Relaxed structures from a DFT study of the gas-phase abstraction TiCl4 + SiH3 → TiCl3 + SiH3Cl

They can include metastable forms and fragments. Learned potentials proposed many of the starting structures.

The products' complex (4 Cl, 3 H, 1 Si and 1 Ti atoms, doublet), relaxed in ωB97X-D3(BJ):
9
pbc="F F F"
Ti 0.135 -1.826 -0.163
Cl -0.343 -3.457 1.255
Cl 2.041 -0.732 0.356
Cl -1.344 0.006 0.608
Cl -0.316 -1.869 -2.326
Si -0.173 1.717 0.134
H 0.759 1.93 1.25
H 0.444 1.454 -1.175
H -1.202 2.776 0.061

The reactants' complex (4 Cl, 3 H, 1 Si and 1 Ti atoms, doublet), relaxed in ωB97X-D3(BJ):
9
pbc="F F F"
Ti 0.399 -0.418 1.726
Cl 0.335 -1.113 3.765
Cl 2.268 0.605 1.394
Cl -1.253 0.935 1.407
Cl 0.239 -2.111 0.402
Si -0.645 0.831 -2.098
H 0.625 0.721 -1.333
H -1.594 -0.241 -1.702
H -0.374 0.79 -3.56
